Relaxed structures from a DFT study of interstitial H at the Si core of the basal 30° Shockley partial in SiC (P63mc)

They can include metastable forms and reference structures, such as a clean host or a free molecule. Learned potentials proposed many of the starting structures, and made any amorphous part.

The defect in the perfect supercell (C448HSi448, net moment 1 μB), relaxed in r2SCAN:
897
Lattice="18.6574 -20.1532 -1.5388 18.6574 20.1532 1.5388 0 0 12.3107" pbc="T T T"
Si 17.769 -17.63 -0.002
C 17.769 -15.736 -0.001
Si 15.992 -15.113 -0.001
Si 21.324 -15.114 0
C 15.993 -13.225 0
C 21.324 -13.225 0
Si 14.216 -12.594 0
Si 19.547 -12.594 0
Si 24.878 -12.595 0
C 14.216 -10.7 0
C 19.547 -10.7 0
C 24.877 -10.7 0
Si 10.662 -10.077 0
Si 15.993 -10.076 0
Si 21.324 -10.076 0
Si 26.654 -10.077 0
C 10.662 -8.188 0
C 15.993 -8.188 0
C 21.323 -8.188 0
C 26.654 -8.188 0
Si 7.109 -7.557 0
Si 12.439 -7.557 0
Si 17.77 -7.557 0
Si 23.1 -7.557 0
Si 28.431 -7.557 0
C 7.109 -5.663 0
C 12.439 -5.662 0
C 17.77 -5.662 0
C 23.1 -5.662 0
C 28.43 -5.663 0
Si 5.332 -5.039 0
Si 10.662 -5.039 0
Si 15.993 -5.039 0
Si 21.323 -5.039 0
Si 26.654 -5.039 0
Si 31.985 -5.039 0
C 5.333 -3.15 -0.001
C 10.663 -3.15 0
C 15.993 -3.15 0
C 21.323 -3.15 0
C 26.653 -3.15 0
C 31.984 -3.15 0
Si 3.557 -2.519 -0.001
Si 8.886 -2.519 0
Si 14.216 -2.519 0
Si 19.547 -2.519 0
Si 24.877 -2.519 0
Si 30.208 -2.519 0
C 3.556 -0.624 0
C 8.886 -0.624 0
C 14.216 -0.624 0
C 19.547 -0.624 0
C 24.877 -0.624 0
C 30.207 -0.624 0
C 35.539 -0.623 -0.001
Si 0.001 0 -0.001
Si 5.333 0 0
Si 10.663 -0.001 0
Si 15.993 -0.001 0
Si 21.323 -0.001 0
Si 26.653 0 0
Si 31.983 0 -0.001
Si 18.662 -20.142 1.533
C 18.659 -18.257 1.537
Si 20.437 -17.63 1.538
C 15.104 -15.736 1.538
C 20.436 -15.736 1.539
Si 18.658 -15.113 1.538
C 13.327 -13.225 1.539
C 18.658 -13.225 1.539
C 23.989 -13.226 1.539
Si 16.881 -12.594 1.539
Si 22.212 -12.594 1.539
C 11.55 -10.7 1.539
C 16.881 -10.7 1.539
C 22.212 -10.7 1.539
Si 13.327 -10.076 1.539
Si 18.658 -10.076 1.539
Si 23.989 -10.076 1.539
C 7.997 -8.188 1.539
C 13.327 -8.188 1.539
C 18.658 -8.188 1.539
C 23.989 -8.188 1.539
C 29.319 -8.189 1.539
Si 9.774 -7.557 1.539
Si 15.104 -7.557 1.539
Si 20.435 -7.557 1.539
Si 25.766 -7.557 1.539
C 9.774 -5.662 1.539
C 15.104 -5.662 1.539
C 20.435 -5.662 1.539
C 25.765 -5.662 1.539
C 31.095 -5.663 1.539
Si 7.997 -5.039 1.539
Si 13.328 -5.039 1.539
Si 18.658 -5.039 1.539
Si 23.989 -5.039 1.539
Si 29.319 -5.039 1.539
C 7.998 -3.15 1.539
C 18.658 -3.15 1.539
C 23.988 -3.15 1.539
C 29.318 -3.15 1.538
C 13.328 -3.15 1.539
Si 6.221 -2.519 1.539
Si 11.551 -2.519 1.539
Si 16.881 -2.519 1.539
Si 22.212 -2.519 1.539
Si 27.542 -2.519 1.538
Si 32.874 -2.52 1.539
C 0.891 -0.624 1.537
C 6.221 -0.624 1.538
C 11.551 -0.624 1.539
C 16.881 -0.624 1.539
C 22.212 -0.624 1.539
C 27.542 -0.624 1.539
C 32.871 -0.624 1.538
Si 2.668 0 1.538
Si 7.998 0 1.539
Si 13.328 -0.001 1.539
Si 18.658 -0.001 1.539
Si 23.988 -0.001 1.539
Si 29.318 0 1.538
Si 34.645 0.004 1.531
C 2.667 1.889 1.539
C 7.997 1.888 1.539
C 13.328 1.888 1.539
C 18.658 1.888 1.539
C 23.989 1.888 1.539
C 29.319 1.889 1.539
C 34.649 1.892 1.538
Si 4.444 2.52 1.538
Si 9.774 2.519 1.539
Si 15.104 2.519 1.539
Si 20.435 2.519 1.539
Si 25.765 2.519 1.539
Si 31.096 2.52 1.539
C 4.443 4.415 1.539
C 9.774 4.414 1.539
C 15.104 4.413 1.539
C 20.435 4.413 1.539
C 25.765 4.414 1.539
C 31.096 4.415 1.539
Si 7.997 5.038 1.539
Si 13.327 5.037 1.539
Si 18.658 5.037 1.539
Si 23.989 5.037 1.539
Si 29.319 5.038 1.539
C 7.997 6.927 1.539
C 13.327 6.926 1.539
C 18.658 6.925 1.539
C 23.989 6.926 1.539
C 29.319 6.927 1.539
Si 11.551 7.557 1.539
Si 16.881 7.556 1.539
Si 22.212 7.557 1.539
Si 27.542 7.558 1.539
C 11.55 9.452 1.539
C 16.881 9.451 1.539
C 22.212 9.451 1.538
C 27.543 9.452 1.539
Si 13.327 10.076 1.539
Si 18.659 10.075 1.538
Si 23.989 10.076 1.539
C 13.327 11.964 1.539
C 18.659 11.963 1.538
C 23.989 11.964 1.539
Si 15.104 12.595 1.539
Si 20.435 12.595 1.539
C 15.104 14.49 1.539
C 20.435 14.49 1.539
Si 18.658 15.113 1.539
C 18.658 17.003 1.536
Si 16.881 17.634 1.54
Si 17.77 -17.63 3.078
C 17.77 -15.736 3.078
Si 15.992 -15.113 3.078
Si 21.324 -15.113 3.078
C 15.993 -13.225 3.078
C 21.324 -13.225 3.077
Si 14.215 -12.594 3.078
Si 19.547 -12.594 3.078
Si 24.878 -12.595 3.077
C 14.216 -10.7 3.078
C 19.547 -10.7 3.078
C 24.877 -10.7 3.077
Si 10.662 -10.077 3.078
Si 15.993 -10.076 3.078
Si 21.324 -10.076 3.077
Si 26.654 -10.077 3.078
C 10.662 -8.188 3.078
C 15.993 -8.188 3.078
C 21.324 -8.188 3.078
C 26.654 -8.188 3.078
Si 7.108 -7.557 3.078
Si 12.439 -7.557 3.078
Si 17.77 -7.557 3.077
Si 23.1 -7.557 3.077
Si 28.431 -7.557 3.078
C 7.109 -5.663 3.078
C 12.439 -5.662 3.078
C 17.77 -5.662 3.078
C 23.1 -5.662 3.077
C 28.431 -5.663 3.078
Si 5.332 -5.039 3.078
Si 10.662 -5.039 3.078
Si 15.993 -5.039 3.078
Si 21.323 -5.039 3.078
Si 26.654 -5.039 3.078
Si 31.984 -5.04 3.077
C 10.663 -3.15 3.078
C 15.993 -3.15 3.078
C 21.323 -3.15 3.077
C 26.654 -3.15 3.077
C 31.981 -3.15 3.076
C 5.332 -3.15 3.077
Si 3.555 -2.519 3.078
Si 8.886 -2.519 3.078
Si 14.216 -2.519 3.078
Si 19.547 -2.519 3.077
Si 24.877 -2.519 3.077
Si 30.206 -2.519 3.077
C 3.557 -0.624 3.077
C 8.886 -0.624 3.078
C 14.216 -0.624 3.078
C 19.547 -0.624 3.077
C 24.877 -0.624 3.078
C 30.207 -0.624 3.077
C 35.535 -0.612 3.072
Si 5.334 0 3.077
Si 10.663 -0.001 3.078
Si 15.993 -0.001 3.078
Si 21.323 -0.001 3.078
Si 26.654 -0.001 3.078
Si 31.983 0 3.077
C 5.332 1.889 3.077
C 10.662 1.888 3.078
C 15.993 1.888 3.078
C 21.323 1.888 3.078
C 26.654 1.888 3.078
C 31.984 1.889 3.077
Si 7.109 2.52 3.078
Si 12.439 2.519 3.078
Si 17.77 2.519 3.078
Si 23.1 2.519 3.078
Si 28.431 2.519 3.078
Si 33.76 2.523 3.076
C 7.109 4.414 3.078
C 12.439 4.414 3.078
C 17.77 4.413 3.078
C 23.1 4.414 3.078
C 28.431 4.414 3.078
Si 5.332 5.039 3.077
Si 10.662 5.038 3.078
Si 15.993 5.037 3.078
Si 21.323 5.037 3.077
Si 26.654 5.038 3.078
Si 31.984 5.039 3.078
C 10.662 6.926 3.078
C 15.993 6.926 3.078
C 21.324 6.926 3.077
C 26.654 6.926 3.078
Si 8.885 7.558 3.078
Si 14.216 7.557 3.078
Si 19.547 7.556 3.077
Si 24.877 7.557 3.078
Si 30.207 7.558 3.078
C 8.885 9.452 3.078
C 14.216 9.451 3.078
C 19.547 9.451 3.077
C 24.877 9.452 3.078
Si 10.662 10.076 3.078
Si 15.993 10.074 3.077
Si 21.324 10.075 3.077
Si 26.654 10.076 3.078
C 15.992 11.962 3.077
C 21.324 11.963 3.077
Si 12.439 12.595 3.078
Si 17.769 12.592 3.076
Si 23.101 12.595 3.077
C 17.768 14.485 3.075
C 23.101 14.49 3.077
Si 15.993 15.114 3.078
Si 21.324 15.114 3.078
C 15.993 17.004 3.079
C 21.327 17.003 3.076
Si 19.551 17.632 3.072
Si 18.662 -20.142 4.623
C 18.659 -18.257 4.618
Si 20.437 -17.63 4.617
C 15.104 -15.736 4.617
C 20.436 -15.736 4.616
Si 18.658 -15.113 4.617
C 13.327 -13.225 4.616
C 18.658 -13.225 4.616
C 23.989 -13.226 4.616
Si 16.881 -12.594 4.616
Si 22.212 -12.594 4.616
C 11.55 -10.7 4.616
C 16.881 -10.7 4.616
C 22.212 -10.7 4.616
Si 13.327 -10.076 4.616
Si 18.658 -10.076 4.616
Si 23.989 -10.076 4.616
C 7.997 -8.188 4.616
C 13.327 -8.188 4.616
C 18.658 -8.188 4.616
C 23.989 -8.188 4.616
C 29.319 -8.189 4.616
Si 9.774 -7.557 4.616
Si 15.104 -7.557 4.616
Si 20.435 -7.557 4.616
Si 25.766 -7.557 4.616
C 9.774 -5.662 4.616
C 15.104 -5.662 4.616
C 20.435 -5.662 4.616
C 25.765 -5.662 4.616
C 31.096 -5.663 4.617
Si 7.997 -5.039 4.616
Si 13.328 -5.039 4.617
Si 18.658 -5.039 4.616
Si 23.989 -5.039 4.616
Si 29.319 -5.039 4.617
C 7.997 -3.15 4.616
C 13.328 -3.15 4.617
C 18.658 -3.15 4.616
C 23.988 -3.15 4.616
C 29.318 -3.15 4.617
Si 6.22 -2.519 4.616
Si 11.551 -2.519 4.617
Si 16.881 -2.519 4.616
Si 22.212 -2.519 4.616
Si 27.542 -2.519 4.616
Si 32.865 -2.522 4.617
C 0.896 -0.612 4.617
C 6.221 -0.624 4.616
C 11.551 -0.624 4.616
C 16.881 -0.624 4.616
C 22.212 -0.624 4.616
C 27.542 -0.624 4.616
C 32.871 -0.624 4.617
Si 2.676 0.003 4.617
Si 7.998 0 4.616
Si 13.328 -0.001 4.617
Si 18.658 -0.001 4.616
Si 23.988 -0.001 4.616
Si 29.319 0 4.617
Si 34.643 0.011 4.617
C 2.668 1.892 4.617
C 7.997 1.888 4.616
C 13.328 1.888 4.616
C 18.658 1.888 4.616
C 23.989 1.888 4.616
C 29.319 1.889 4.617
C 34.648 1.895 4.617
Si 4.445 2.521 4.616
Si 9.774 2.519 4.616
Si 15.104 2.519 4.616
Si 20.435 2.519 4.616
Si 25.765 2.519 4.616
Si 31.096 2.52 4.617
C 4.444 4.416 4.616
C 9.774 4.414 4.616
C 15.104 4.413 4.616
C 20.435 4.413 4.616
C 25.766 4.414 4.616
C 31.096 4.415 4.617
Si 7.997 5.038 4.616
Si 13.327 5.037 4.617
Si 18.658 5.037 4.616
Si 23.989 5.037 4.616
Si 29.319 5.038 4.617
C 7.997 6.927 4.616
C 13.327 6.926 4.617
C 18.658 6.925 4.616
C 23.989 6.926 4.616
C 29.319 6.927 4.617
Si 11.55 7.557 4.616
Si 16.881 7.556 4.616
Si 22.212 7.557 4.616
Si 27.542 7.558 4.616
C 11.55 9.452 4.616
C 16.881 9.451 4.616
C 22.212 9.451 4.616
C 27.543 9.452 4.616
Si 13.327 10.075 4.616
Si 18.658 10.074 4.616
Si 23.989 10.076 4.616
C 13.327 11.963 4.616
C 18.659 11.963 4.616
C 23.989 11.964 4.616
Si 15.104 12.593 4.615
Si 20.436 12.592 4.617
C 15.103 14.486 4.614
C 20.438 14.486 4.616
Si 18.66 15.102 4.613
C 18.671 16.981 4.596
Si 16.889 17.632 4.63
Si 17.769 -17.63 6.157
C 17.769 -15.736 6.156
Si 15.992 -15.113 6.156
Si 21.324 -15.114 6.155
C 15.993 -13.225 6.155
C 21.324 -13.225 6.155
Si 14.216 -12.594 6.155
Si 19.547 -12.594 6.155
Si 24.878 -12.595 6.155
C 14.216 -10.7 6.155
C 19.547 -10.7 6.155
C 24.877 -10.7 6.155
Si 10.662 -10.077 6.155
Si 15.993 -10.076 6.155
Si 21.324 -10.076 6.155
Si 26.654 -10.077 6.155
C 10.662 -8.188 6.155
C 15.993 -8.188 6.155
C 21.324 -8.188 6.155
C 26.654 -8.188 6.155
Si 7.108 -7.557 6.155
Si 12.439 -7.557 6.155
Si 17.77 -7.557 6.155
Si 23.1 -7.557 6.155
Si 28.431 -7.557 6.155
C 7.109 -5.663 6.155
C 12.439 -5.662 6.155
C 17.77 -5.662 6.155
C 23.1 -5.662 6.155
C 28.431 -5.663 6.155
Si 5.332 -5.039 6.155
Si 10.662 -5.039 6.155
Si 15.993 -5.039 6.155
Si 21.323 -5.039 6.155
Si 26.654 -5.039 6.155
Si 31.984 -5.04 6.156
C 10.663 -3.15 6.155
C 15.993 -3.15 6.155
C 21.323 -3.15 6.155
C 26.654 -3.15 6.155
C 31.981 -3.15 6.157
C 5.332 -3.15 6.155
Si 3.555 -2.519 6.154
Si 8.886 -2.519 6.155
Si 14.216 -2.519 6.155
Si 19.547 -2.519 6.155
Si 24.877 -2.519 6.155
Si 30.206 -2.519 6.156
C 3.557 -0.624 6.156
C 8.886 -0.624 6.155
C 14.216 -0.624 6.155
C 19.547 -0.624 6.155
C 24.877 -0.624 6.155
C 30.207 -0.624 6.156
C 35.535 -0.612 6.162
Si 5.334 0 6.156
Si 10.663 -0.001 6.155
Si 15.993 -0.001 6.155
Si 21.323 -0.001 6.155
Si 26.654 -0.001 6.155
Si 31.983 0 6.156
C 5.332 1.889 6.155
C 10.662 1.888 6.155
C 15.993 1.888 6.155
C 21.323 1.888 6.155
C 26.654 1.888 6.155
C 31.984 1.889 6.155
Si 7.109 2.52 6.155
Si 12.439 2.519 6.155
Si 17.77 2.519 6.155
Si 23.1 2.519 6.155
Si 28.431 2.519 6.155
Si 33.76 2.523 6.157
C 7.109 4.414 6.155
C 12.439 4.414 6.155
C 17.77 4.413 6.155
C 23.1 4.414 6.155
C 28.431 4.414 6.155
Si 5.332 5.039 6.155
Si 10.662 5.038 6.155
Si 15.993 5.037 6.155
Si 21.323 5.037 6.155
Si 26.654 5.038 6.155
Si 31.984 5.039 6.155
C 10.662 6.926 6.155
C 15.993 6.926 6.155
C 21.324 6.926 6.155
C 26.654 6.926 6.155
Si 8.885 7.558 6.155
Si 14.216 7.557 6.155
Si 19.547 7.556 6.155
Si 24.877 7.557 6.155
Si 30.207 7.558 6.155
C 8.885 9.452 6.155
C 14.216 9.451 6.155
C 19.547 9.451 6.155
C 24.877 9.452 6.155
Si 10.662 10.076 6.155
Si 15.993 10.074 6.155
Si 21.324 10.074 6.155
Si 26.654 10.076 6.155
C 15.992 11.962 6.155
C 21.324 11.962 6.155
Si 12.439 12.595 6.155
Si 17.77 12.592 6.155
Si 23.101 12.595 6.155
C 17.769 14.486 6.155
C 23.101 14.49 6.155
Si 15.988 15.103 6.155
Si 21.323 15.115 6.155
C 15.969 16.982 6.156
C 21.324 17.004 6.155
Si 19.533 17.631 6.155
H 17.775 18.334 6.155
C 18.658 -18.264 7.694
Si 20.435 -17.633 7.694
C 15.104 -15.737 7.695
C 20.435 -15.738 7.694
Si 18.658 -15.113 7.694
C 13.327 -13.226 7.694
C 18.658 -13.225 7.694
C 23.989 -13.226 7.694
Si 16.881 -12.594 7.694
Si 22.212 -12.595 7.694
C 11.55 -10.7 7.694
C 16.881 -10.7 7.694
C 22.212 -10.7 7.694
Si 13.327 -10.076 7.694
Si 18.658 -10.076 7.694
Si 23.989 -10.077 7.694
C 7.997 -8.188 7.694
C 13.328 -8.188 7.694
C 18.658 -8.188 7.694
C 23.989 -8.188 7.694
C 29.319 -8.189 7.694
Si 9.774 -7.557 7.694
Si 15.104 -7.557 7.694
Si 20.435 -7.557 7.694
Si 25.766 -7.557 7.694
C 9.774 -5.662 7.694
C 15.104 -5.662 7.694
C 20.435 -5.662 7.694
C 25.765 -5.662 7.694
C 31.095 -5.663 7.695
Si 7.997 -5.039 7.694
Si 13.328 -5.039 7.694
Si 18.658 -5.039 7.694
Si 23.989 -5.039 7.694
Si 29.319 -5.039 7.694
C 7.998 -3.15 7.694
C 18.658 -3.15 7.694
C 23.988 -3.15 7.694
C 29.318 -3.15 7.695
C 13.328 -3.15 7.694
Si 6.221 -2.519 7.694
Si 11.551 -2.519 7.694
Si 16.881 -2.519 7.694
Si 22.212 -2.519 7.694
Si 27.542 -2.519 7.694
Si 32.874 -2.52 7.694
C 0.891 -0.624 7.696
C 6.221 -0.624 7.694
C 11.551 -0.624 7.694
C 16.881 -0.624 7.694
C 22.212 -0.624 7.694
C 27.542 -0.624 7.694
C 32.871 -0.624 7.695
Si 2.668 0 7.695
Si 7.998 0 7.694
Si 13.328 -0.001 7.694
Si 18.658 -0.001 7.694
Si 23.988 -0.001 7.694
Si 29.318 0 7.694
Si 34.645 0.004 7.702
C 2.667 1.889 7.694
C 7.997 1.888 7.694
C 13.328 1.888 7.694
C 18.658 1.888 7.694
C 23.989 1.888 7.694
C 29.319 1.889 7.694
C 34.649 1.892 7.696
Si 4.444 2.52 7.694
Si 9.774 2.519 7.694
Si 15.104 2.519 7.694
Si 20.435 2.519 7.694
Si 25.765 2.519 7.694
Si 31.096 2.52 7.694
C 4.443 4.415 7.694
C 9.774 4.414 7.694
C 15.104 4.413 7.694
C 20.435 4.413 7.694
C 25.765 4.414 7.694
C 31.096 4.415 7.694
Si 7.997 5.038 7.694
Si 13.327 5.037 7.694
Si 18.658 5.037 7.694
Si 23.989 5.037 7.694
Si 29.319 5.038 7.694
C 7.997 6.927 7.694
C 13.327 6.926 7.694
C 18.658 6.925 7.694
C 23.989 6.926 7.694
C 29.319 6.927 7.694
Si 11.55 7.557 7.694
Si 16.881 7.556 7.694
Si 22.212 7.557 7.694
Si 27.542 7.558 7.694
C 11.55 9.452 7.694
C 16.881 9.451 7.694
C 22.212 9.451 7.694
C 27.543 9.452 7.694
Si 13.327 10.075 7.694
Si 18.658 10.074 7.694
Si 23.989 10.076 7.694
C 13.327 11.963 7.694
C 18.659 11.963 7.694
C 23.989 11.964 7.694
Si 15.104 12.593 7.695
Si 20.436 12.592 7.694
C 15.103 14.486 7.696
C 20.438 14.486 7.694
Si 18.66 15.102 7.698
C 18.671 16.981 7.715
Si 16.889 17.632 7.681
Si 17.769 -17.633 9.233
C 17.769 -15.738 9.233
Si 15.993 -15.114 9.233
Si 21.324 -15.114 9.233
C 15.993 -13.225 9.233
C 21.324 -13.226 9.233
Si 14.216 -12.595 9.233
Si 19.547 -12.594 9.233
Si 24.878 -12.595 9.233
C 14.216 -10.7 9.233
C 19.547 -10.7 9.233
C 24.877 -10.7 9.233
Si 10.662 -10.077 9.233
Si 15.993 -10.076 9.233
Si 21.324 -10.076 9.233
Si 26.654 -10.077 9.233
C 10.662 -8.188 9.233
C 15.993 -8.188 9.233
C 21.324 -8.188 9.233
C 26.654 -8.188 9.233
Si 7.109 -7.557 9.233
Si 12.439 -7.557 9.233
Si 17.77 -7.557 9.233
Si 23.1 -7.557 9.233
Si 28.431 -7.557 9.233
C 7.109 -5.663 9.233
C 12.439 -5.662 9.233
C 17.77 -5.662 9.233
C 23.1 -5.662 9.233
C 28.43 -5.663 9.233
Si 5.332 -5.039 9.233
Si 10.662 -5.039 9.233
Si 15.993 -5.039 9.233
Si 21.323 -5.039 9.233
Si 26.654 -5.039 9.233
Si 31.985 -5.039 9.233
C 5.333 -3.15 9.233
C 10.663 -3.15 9.233
C 15.993 -3.15 9.233
C 21.323 -3.15 9.233
C 26.653 -3.15 9.233
C 31.984 -3.15 9.233
Si 3.557 -2.519 9.234
Si 8.886 -2.519 9.233
Si 14.216 -2.519 9.233
Si 19.547 -2.519 9.233
Si 24.877 -2.519 9.233
Si 30.207 -2.519 9.233
C 3.556 -0.624 9.233
C 8.886 -0.624 9.233
C 14.216 -0.624 9.233
C 19.547 -0.624 9.233
C 24.877 -0.624 9.233
C 30.207 -0.624 9.233
C 35.539 -0.623 9.234
Si 0.001 0 9.234
Si 5.333 0 9.233
Si 10.663 -0.001 9.233
Si 15.993 -0.001 9.233
Si 21.323 -0.001 9.233
Si 26.653 0 9.233
Si 31.983 0 9.234
C 5.332 1.889 9.233
C 10.662 1.888 9.233
C 15.993 1.888 9.233
C 21.323 1.888 9.233
C 26.654 1.888 9.233
C 31.984 1.889 9.233
Si 7.109 2.52 9.233
Si 12.439 2.519 9.233
Si 17.77 2.519 9.233
Si 23.1 2.519 9.233
Si 28.43 2.52 9.233
Si 33.76 2.522 9.234
C 7.109 4.414 9.233
C 12.439 4.414 9.233
C 17.77 4.413 9.233
C 23.1 4.414 9.233
C 28.431 4.414 9.233
Si 5.332 5.038 9.233
Si 10.662 5.038 9.233
Si 15.993 5.037 9.233
Si 21.323 5.037 9.233
Si 26.654 5.038 9.233
Si 31.984 5.039 9.233
C 10.662 6.926 9.233
C 15.993 6.926 9.233
C 21.324 6.926 9.233
C 26.654 6.926 9.233
Si 8.885 7.558 9.233
Si 14.216 7.557 9.233
Si 19.547 7.556 9.233
Si 24.877 7.557 9.233
Si 30.207 7.558 9.233
C 8.885 9.452 9.233
C 14.216 9.451 9.233
C 19.547 9.451 9.233
C 24.877 9.452 9.233
Si 10.662 10.076 9.233
Si 15.993 10.074 9.233
Si 21.324 10.075 9.233
Si 26.654 10.076 9.233
C 15.992 11.962 9.234
C 21.324 11.963 9.233
Si 12.439 12.595 9.233
Si 17.769 12.592 9.234
Si 23.101 12.595 9.233
C 17.768 14.485 9.235
C 23.101 14.49 9.233
Si 15.993 15.114 9.233
Si 21.324 15.114 9.233
C 15.993 17.004 9.232
C 21.327 17.003 9.235
Si 19.551 17.631 9.239
C 18.658 -18.264 10.772
Si 20.435 -17.633 10.772
C 15.104 -15.737 10.771
C 20.435 -15.738 10.772
Si 18.658 -15.113 10.771
C 13.327 -13.226 10.772
C 18.658 -13.225 10.772
C 23.989 -13.226 10.772
Si 16.881 -12.594 10.772
Si 22.212 -12.595 10.772
C 11.55 -10.7 10.772
C 16.881 -10.7 10.772
C 22.212 -10.7 10.772
Si 13.327 -10.076 10.772
Si 18.658 -10.076 10.772
Si 23.989 -10.077 10.772
C 7.997 -8.188 10.772
C 13.328 -8.188 10.772
C 18.658 -8.188 10.772
C 23.989 -8.188 10.772
C 29.319 -8.188 10.772
Si 9.774 -7.557 10.772
Si 15.104 -7.557 10.772
Si 20.435 -7.557 10.772
Si 25.766 -7.557 10.772
C 9.774 -5.663 10.772
C 15.104 -5.662 10.772
C 20.435 -5.662 10.772
C 25.765 -5.662 10.772
C 31.096 -5.663 10.772
Si 7.997 -5.039 10.772
Si 13.328 -5.039 10.772
Si 18.658 -5.039 10.772
Si 23.989 -5.039 10.772
Si 29.319 -5.039 10.772
C 7.998 -3.15 10.772
C 18.658 -3.15 10.772
C 23.988 -3.15 10.772
C 29.319 -3.15 10.772
C 13.328 -3.15 10.772
Si 6.222 -2.519 10.772
Si 11.551 -2.519 10.772
Si 16.881 -2.519 10.772
Si 22.212 -2.519 10.772
Si 27.542 -2.519 10.772
Si 32.873 -2.52 10.772
C 0.89 -0.624 10.772
C 6.221 -0.624 10.772
C 11.551 -0.624 10.772
C 16.881 -0.624 10.772
C 22.212 -0.624 10.772
C 27.542 -0.624 10.772
C 32.873 -0.624 10.772
Si 2.667 0 10.772
Si 7.998 0 10.772
Si 13.328 -0.001 10.772
Si 18.658 -0.001 10.772
Si 23.988 -0.001 10.772
Si 29.318 0 10.772
Si 34.649 0 10.772
C 2.666 1.889 10.772
C 7.997 1.888 10.772
C 13.328 1.888 10.772
C 18.658 1.888 10.772
C 23.989 1.888 10.772
C 29.319 1.889 10.772
C 34.65 1.89 10.772
Si 4.444 2.52 10.772
Si 9.774 2.519 10.772
Si 15.104 2.519 10.772
Si 20.435 2.519 10.772
Si 25.765 2.519 10.772
Si 31.095 2.52 10.772
C 4.443 4.415 10.772
C 9.774 4.414 10.772
C 15.104 4.414 10.772
C 20.435 4.413 10.772
C 25.765 4.414 10.772
C 31.096 4.415 10.772
Si 7.997 5.038 10.772
Si 13.328 5.037 10.772
Si 18.658 5.037 10.772
Si 23.989 5.037 10.772
Si 29.319 5.038 10.772
C 7.997 6.927 10.772
C 13.327 6.926 10.772
C 18.658 6.925 10.772
C 23.989 6.926 10.772
C 29.319 6.927 10.772
Si 11.551 7.557 10.772
Si 16.881 7.556 10.772
Si 22.212 7.557 10.772
Si 27.542 7.558 10.772
C 11.55 9.452 10.772
C 16.881 9.451 10.772
C 22.212 9.451 10.772
C 27.543 9.452 10.772
Si 13.327 10.076 10.772
Si 18.659 10.075 10.772
Si 23.989 10.076 10.772
C 13.327 11.964 10.772
C 18.659 11.963 10.772
C 23.989 11.964 10.772
Si 15.104 12.595 10.772
Si 20.435 12.595 10.772
C 15.104 14.49 10.772
C 20.435 14.49 10.772
Si 18.658 15.113 10.772
C 18.658 17.003 10.774
Si 16.881 17.634 10.771
C 5.332 1.889 12.31
C 10.662 1.888 12.311
C 15.993 1.888 12.311
C 21.323 1.888 12.31
C 26.654 1.888 12.311
C 31.984 1.889 12.31
Si 7.109 2.52 12.311
Si 12.439 2.519 12.311
Si 17.77 2.519 12.311
Si 23.1 2.519 12.31
Si 28.43 2.52 12.311
Si 33.76 2.522 12.309
C 7.109 4.414 12.311
C 12.439 4.414 12.311
C 17.77 4.413 12.31
C 23.1 4.414 12.31
C 28.431 4.414 12.311
Si 5.332 5.038 12.31
Si 10.662 5.038 12.311
Si 15.993 5.037 12.311
Si 21.324 5.037 12.31
Si 26.654 5.038 12.311
Si 31.984 5.039 12.311
C 10.662 6.926 12.311
C 15.993 6.926 12.311
C 21.324 6.926 12.31
C 26.654 6.926 12.311
Si 8.885 7.558 12.31
Si 14.216 7.557 12.311
Si 19.547 7.556 12.31
Si 24.877 7.557 12.31
Si 30.207 7.558 12.311
C 8.885 9.452 12.311
C 14.216 9.452 12.311
C 19.547 9.451 12.311
C 24.877 9.452 12.31
Si 10.662 10.076 12.311
Si 15.993 10.075 12.311
Si 21.324 10.075 12.31
Si 26.654 10.076 12.311
C 15.993 11.964 12.311
C 21.324 11.964 12.311
Si 12.439 12.596 12.311
Si 17.77 12.595 12.311
Si 23.101 12.596 12.311
C 17.77 14.49 12.311
C 23.101 14.491 12.31
Si 15.993 15.114 12.311
Si 21.324 15.114 12.31
C 15.993 17.003 12.311
C 21.325 17.003 12.311
Si 19.547 17.634 12.311
